Relaxed structures from a DFT study of Ni(CO)3 adsorbed on Ni/Si-terminated NiSi(111) precovered with 5.2 Si per nm²

They can include metastable forms and reference structures, such as a clean host or a free molecule. Learned potentials proposed many of the starting structures, and made any amorphous part.

A slab (C3Ni43O3Si54), relaxed in rev-vdW-DF2 with the first 51 atoms held:
103
Lattice="12.2077 0 0 -3.6401 9.4845 0 0 0 25" pbc="T T F"
Si 10.925 0.632 6
Si 5.643 3.794 6
Si 0.36 6.955 6
Ni 10.224 2.833 6.214
Ni 4.942 5.995 6.214
Ni -0.341 9.156 6.214
Si 5.426 0.475 6.349
Si 0.144 3.637 6.349
Si 7.069 6.798 6.349
Si 1.746 1.488 6.425
Si 8.671 4.65 6.425
Si 3.389 7.811 6.425
Ni 3.874 2.291 6.56
Ni -1.409 5.453 6.56
Ni 5.516 8.614 6.56
Si 8.455 1.331 6.774
Si 3.172 4.492 6.774
Si -2.11 7.654 6.774
Ni 6.365 2.25 7.511
Ni 1.083 5.412 7.511
Ni 8.008 8.573 7.511
Ni -0.119 1.743 7.78
Ni 6.806 4.905 7.78
Ni 1.523 8.066 7.78
Si 9.998 2.662 8.517
Si 4.716 5.824 8.517
Si -0.567 8.985 8.517
Ni 2.372 1.702 8.731
Ni 9.297 4.863 8.731
Ni 4.015 8.025 8.731
Si 6.102 0.357 8.942
Si 4.499 2.505 8.866
Si 0.82 3.518 8.942
Si -0.783 5.667 8.866
Si 7.745 6.68 8.942
Si 6.142 8.828 8.866
Ni 8.229 1.16 9.077
Ni 2.947 4.321 9.077
Ni -2.336 7.483 9.077
Si 0.603 0.2 9.291
Si 7.528 3.361 9.291
Si 2.246 6.522 9.291
Ni 10.721 1.119 10.028
Ni 5.438 4.28 10.028
Ni 0.156 7.441 10.028
Ni 4.236 0.612 10.296
Ni -1.046 3.773 10.296
Ni 5.879 6.934 10.296
Si 2.147 1.531 11.033
Si 9.072 4.692 11.033
Si 3.789 7.854 11.033
Ni 1.453 3.73 11.235
Ni 6.701 0.55 11.251
Ni 8.332 6.876 11.319
Si 8.842 1.32 11.434
Si 3.596 4.525 11.419
Si -0.115 5.554 11.424
Si -1.725 7.691 11.384
Si 5.168 2.37 11.497
Ni 7.29 3.158 11.54
Si 6.784 8.703 11.466
Ni 0.36 0.017 11.592
Ni 2.035 6.332 11.597
Si -0.286 2.231 11.793
Si 6.576 5.373 11.806
Si 1.3 8.53 11.86
Ni 9.81 3.124 12.488
Ni -0.78 9.48 12.51
Ni 4.525 6.325 12.579
Ni -1.971 5.796 12.82
Ni 3.303 2.586 12.85
Ni 4.906 8.917 12.872
Si 6.479 0.406 13.581
Si 1.204 3.529 13.584
Si 7.954 3.527 13.708
Ni 0.431 5.679 13.691
Si 8.173 6.688 13.723
Ni 7.336 8.867 13.713
Ni 5.781 2.538 13.849
Si 2.575 6.086 13.948
Si -2.732 9.473 13.941
Ni -0.524 1.905 14.028
Si 4.252 4.378 13.998
Si -1.13 7.652 13.973
Si 9.511 1.239 14.104
Ni 6.362 5.162 14.077
Ni 1.069 8.248 14.174
Si -1.207 4.077 14.281
Si 4.06 0.969 14.377
Si 5.776 7.356 14.449
Si 3.458 8.047 14.876
Si 1.915 1.851 15.113
Si 9.836 5.812 15.404
Si 7.615 1.947 15.494
Si 7.62 4.468 15.916
Si 0.03 6.664 15.874
Ni 4.832 7.682 16.724
C 6.506 8.223 17.123
C 4.497 5.965 17.246
O 7.559 8.552 17.441
O 4.236 4.922 17.642
C 3.689 8.697 17.689
O 2.947 9.289 18.334

A slab (C3Ni43O3Si54), relaxed in rev-vdW-DF2 with the first 51 atoms held:
103
Lattice="12.2077 0 0 -3.6401 9.4845 0 0 0 25" pbc="T T F"
Si 10.925 0.632 6
Si 5.643 3.794 6
Si 0.36 6.955 6
Ni 10.224 2.833 6.214
Ni 4.942 5.995 6.214
Ni -0.341 9.156 6.214
Si 5.426 0.475 6.349
Si 0.144 3.637 6.349
Si 7.069 6.798 6.349
Si 1.746 1.488 6.425
Si 8.671 4.65 6.425
Si 3.389 7.811 6.425
Ni 3.874 2.291 6.56
Ni -1.409 5.453 6.56
Ni 5.516 8.614 6.56
Si 8.455 1.331 6.774
Si 3.172 4.492 6.774
Si -2.11 7.654 6.774
Ni 6.365 2.25 7.511
Ni 1.083 5.412 7.511
Ni 8.008 8.573 7.511
Ni -0.119 1.743 7.78
Ni 6.806 4.905 7.78
Ni 1.523 8.066 7.78
Si 9.998 2.662 8.517
Si 4.716 5.824 8.517
Si -0.567 8.985 8.517
Ni 2.372 1.702 8.731
Ni 9.297 4.863 8.731
Ni 4.015 8.025 8.731
Si 6.102 0.357 8.942
Si 4.499 2.505 8.866
Si 0.82 3.518 8.942
Si -0.783 5.667 8.866
Si 7.745 6.68 8.942
Si 6.142 8.828 8.866
Ni 8.229 1.16 9.077
Ni 2.947 4.321 9.077
Ni -2.336 7.483 9.077
Si 0.603 0.2 9.291
Si 7.528 3.361 9.291
Si 2.246 6.522 9.291
Ni 10.721 1.119 10.028
Ni 5.438 4.28 10.028
Ni 0.156 7.441 10.028
Ni 4.236 0.612 10.296
Ni -1.046 3.773 10.296
Ni 5.879 6.934 10.296
Si 2.147 1.531 11.033
Si 9.072 4.692 11.033
Si 3.789 7.854 11.033
Ni 1.449 3.73 11.208
Ni 6.697 0.556 11.255
Ni 8.344 6.876 11.306
Si 8.844 1.338 11.427
Si 3.585 4.496 11.408
Si -0.116 5.561 11.433
Si -1.712 7.723 11.408
Si 5.164 2.374 11.494
Ni 7.288 3.164 11.549
Si 6.782 8.699 11.465
Ni 0.356 0.018 11.591
Ni 2.032 6.333 11.597
Si -0.287 2.234 11.791
Si 6.586 5.379 11.817
Si 1.276 8.53 11.854
Ni 9.816 3.136 12.499
Ni 4.521 6.29 12.518
Ni 2.846 0.049 12.613
Ni -1.97 5.795 12.828
Ni 4.892 8.925 12.839
Ni 3.319 2.591 12.887
Si 1.189 3.604 13.506
Si 6.485 0.348 13.571
Si 7.957 3.543 13.719
Ni 0.458 5.721 13.713
Si 8.149 6.673 13.721
Ni 7.26 8.843 13.739
Ni 5.817 2.511 13.831
Si -2.82 9.319 13.917
Ni -0.495 1.913 14.037
Si 4.232 4.405 14.006
Si 2.62 6.218 13.965
Si -1.111 7.632 13.993
Si 9.523 1.254 14.078
Ni 6.339 5.162 14.102
Ni 1.096 8.232 14.16
Si -1.193 4.092 14.307
Si 5.664 7.329 14.368
Si 4.176 0.982 14.501
Si 1.893 1.736 14.725
Si 3.512 8.164 15.118
Si 9.794 5.802 15.415
Si 7.624 1.894 15.477
Si 7.582 4.422 15.94
Si -0.002 6.632 15.902
Ni 3.093 1.484 16.701
C 2.984 3.235 17.151
C 1.777 0.439 17.382
C 4.615 0.814 17.4
O 2.89 4.338 17.456
O -2.7 9.251 17.786
O 5.536 0.376 17.925
